Relaxed structures from a DFT study of CH3 adsorbed on Ir(111)

They can include metastable forms and reference structures, such as a clean host or a free molecule. Learned potentials proposed many of the starting structures, and made any amorphous part.

A slab (CH3Ir96), relaxed in rev-vdW-DF2 with the first 64 atoms held:
100
Lattice="10.9144 0 0 -5.4572 9.4522 0 0 0 27.5" pbc="T T F"
Ir 1.364 0.788 6
Ir 4.093 0.788 6
Ir 6.822 0.788 6
Ir 9.55 0.788 6
Ir 0 3.151 6
Ir 2.729 3.151 6
Ir 5.457 3.151 6
Ir 8.186 3.151 6
Ir -1.364 5.514 6
Ir 1.364 5.514 6
Ir 4.093 5.514 6
Ir 6.822 5.514 6
Ir -2.729 7.877 6
Ir 0 7.877 6
Ir 2.729 7.877 6
Ir 5.457 7.877 6
Ir 0 0 8.228
Ir 2.729 0 8.228
Ir 5.457 0 8.228
Ir 8.186 0 8.228
Ir -1.364 2.363 8.228
Ir 1.364 2.363 8.228
Ir 4.093 2.363 8.228
Ir 6.822 2.363 8.228
Ir -2.729 4.726 8.228
Ir 0 4.726 8.228
Ir 2.729 4.726 8.228
Ir 5.457 4.726 8.228
Ir -4.093 7.089 8.228
Ir -1.364 7.089 8.228
Ir 1.364 7.089 8.228
Ir 4.093 7.089 8.228
Ir 0 1.575 10.456
Ir 2.729 1.575 10.456
Ir 5.457 1.575 10.456
Ir 8.186 1.575 10.456
Ir -1.364 3.938 10.456
Ir 1.364 3.938 10.456
Ir 4.093 3.938 10.456
Ir 6.822 3.938 10.456
Ir -2.729 6.301 10.456
Ir 0 6.301 10.456
Ir 2.729 6.301 10.456
Ir 5.457 6.301 10.456
Ir -4.093 8.665 10.456
Ir -1.364 8.665 10.456
Ir 1.364 8.665 10.456
Ir 4.093 8.665 10.456
Ir 1.364 0.788 12.684
Ir 4.093 0.788 12.684
Ir 6.822 0.788 12.684
Ir 9.55 0.788 12.684
Ir 0 3.151 12.684
Ir 2.729 3.151 12.684
Ir 5.457 3.151 12.684
Ir 8.186 3.151 12.684
Ir -1.364 5.514 12.684
Ir 1.364 5.514 12.684
Ir 4.093 5.514 12.684
Ir 6.822 5.514 12.684
Ir -2.729 7.877 12.684
Ir 0 7.877 12.684
Ir 2.729 7.877 12.684
Ir 5.457 7.877 12.684
Ir -1.362 2.365 14.903
Ir 1.369 2.36 14.9
Ir 4.098 2.36 14.899
Ir 6.83 2.366 14.902
Ir -2.723 4.738 14.919
Ir -0.001 4.727 14.897
Ir 2.733 4.724 14.9
Ir 5.468 4.726 14.898
Ir -4.077 7.08 14.919
Ir -1.372 7.078 14.919
Ir 1.364 7.086 14.903
Ir 4.102 7.088 14.905
Ir -5.451 9.445 14.905
Ir -2.724 9.443 14.898
Ir 0.002 9.444 14.902
Ir 2.732 9.45 14.899
Ir 0.013 1.568 17.084
Ir 2.742 1.57 17.081
Ir 5.47 1.569 17.086
Ir 8.198 1.568 17.082
Ir -1.341 3.919 17.078
Ir 1.376 3.931 17.083
Ir 4.104 3.93 17.081
Ir 6.822 3.923 17.077
Ir 0.028 6.291 17.078
Ir 2.741 6.294 17.084
Ir 5.455 6.29 17.078
Ir -4.084 8.672 17.079
Ir -1.35 8.672 17.077
Ir 1.377 8.658 17.082
Ir 4.102 8.659 17.084
Ir -2.716 6.294 17.211
C -2.701 6.286 19.333
H -2.626 5.251 19.692
H -3.633 6.738 19.699
H -1.841 6.866 19.692

A slab (CH3Ir96), relaxed in rev-vdW-DF2 with the first 64 atoms held:
100
Lattice="10.9144 0 0 -5.4572 9.4522 0 0 0 27.5" pbc="T T F"
Ir 1.364 0.788 6
Ir 4.093 0.788 6
Ir 6.822 0.788 6
Ir 9.55 0.788 6
Ir 0 3.151 6
Ir 2.729 3.151 6
Ir 5.457 3.151 6
Ir 8.186 3.151 6
Ir -1.364 5.514 6
Ir 1.364 5.514 6
Ir 4.093 5.514 6
Ir 6.822 5.514 6
Ir -2.729 7.877 6
Ir 0 7.877 6
Ir 2.729 7.877 6
Ir 5.457 7.877 6
Ir 0 0 8.228
Ir 2.729 0 8.228
Ir 5.457 0 8.228
Ir 8.186 0 8.228
Ir -1.364 2.363 8.228
Ir 1.364 2.363 8.228
Ir 4.093 2.363 8.228
Ir 6.822 2.363 8.228
Ir -2.729 4.726 8.228
Ir 0 4.726 8.228
Ir 2.729 4.726 8.228
Ir 5.457 4.726 8.228
Ir -4.093 7.089 8.228
Ir -1.364 7.089 8.228
Ir 1.364 7.089 8.228
Ir 4.093 7.089 8.228
Ir 0 1.575 10.456
Ir 2.729 1.575 10.456
Ir 5.457 1.575 10.456
Ir 8.186 1.575 10.456
Ir -1.364 3.938 10.456
Ir 1.364 3.938 10.456
Ir 4.093 3.938 10.456
Ir 6.822 3.938 10.456
Ir -2.729 6.301 10.456
Ir 0 6.301 10.456
Ir 2.729 6.301 10.456
Ir 5.457 6.301 10.456
Ir -4.093 8.665 10.456
Ir -1.364 8.665 10.456
Ir 1.364 8.665 10.456
Ir 4.093 8.665 10.456
Ir 1.364 0.788 12.684
Ir 4.093 0.788 12.684
Ir 6.822 0.788 12.684
Ir 9.55 0.788 12.684
Ir 0 3.151 12.684
Ir 2.729 3.151 12.684
Ir 5.457 3.151 12.684
Ir 8.186 3.151 12.684
Ir -1.364 5.514 12.684
Ir 1.364 5.514 12.684
Ir 4.093 5.514 12.684
Ir 6.822 5.514 12.684
Ir -2.729 7.877 12.684
Ir 0 7.877 12.684
Ir 2.729 7.877 12.684
Ir 5.457 7.877 12.684
Ir 2.738 0 14.897
Ir 5.466 -0.001 14.9
Ir 8.192 0 14.893
Ir -1.36 2.366 14.903
Ir 1.369 2.36 14.902
Ir 4.105 2.361 14.901
Ir 6.831 2.373 14.914
Ir -0.015 4.708 14.94
Ir 2.737 4.718 14.909
Ir 5.472 4.72 14.911
Ir 8.179 4.723 14.908
Ir -4.089 7.086 14.893
Ir -1.357 7.083 14.898
Ir 1.371 7.078 14.895
Ir 4.1 7.078 14.898
Ir -5.451 9.45 14.899
Ir 8.204 1.507 17.056
Ir 0.023 1.556 17.083
Ir 2.745 1.571 17.085
Ir 5.466 1.561 17.083
Ir 1.398 3.927 17.088
Ir 4.127 3.925 17.085
Ir -1.341 3.951 17.139
Ir 0.027 6.306 17.081
Ir 2.745 6.292 17.083
Ir 5.472 6.302 17.079
Ir -2.717 6.355 17.064
Ir 1.383 8.649 17.08
Ir 4.114 8.644 17.08
Ir -4.078 8.665 17.079
Ir -1.34 8.666 17.084
Ir 6.858 3.932 17.188
H -1.772 3.907 19.012
C 7.966 3.901 18.992
H 7.742 2.982 19.552
H 7.732 4.807 19.569
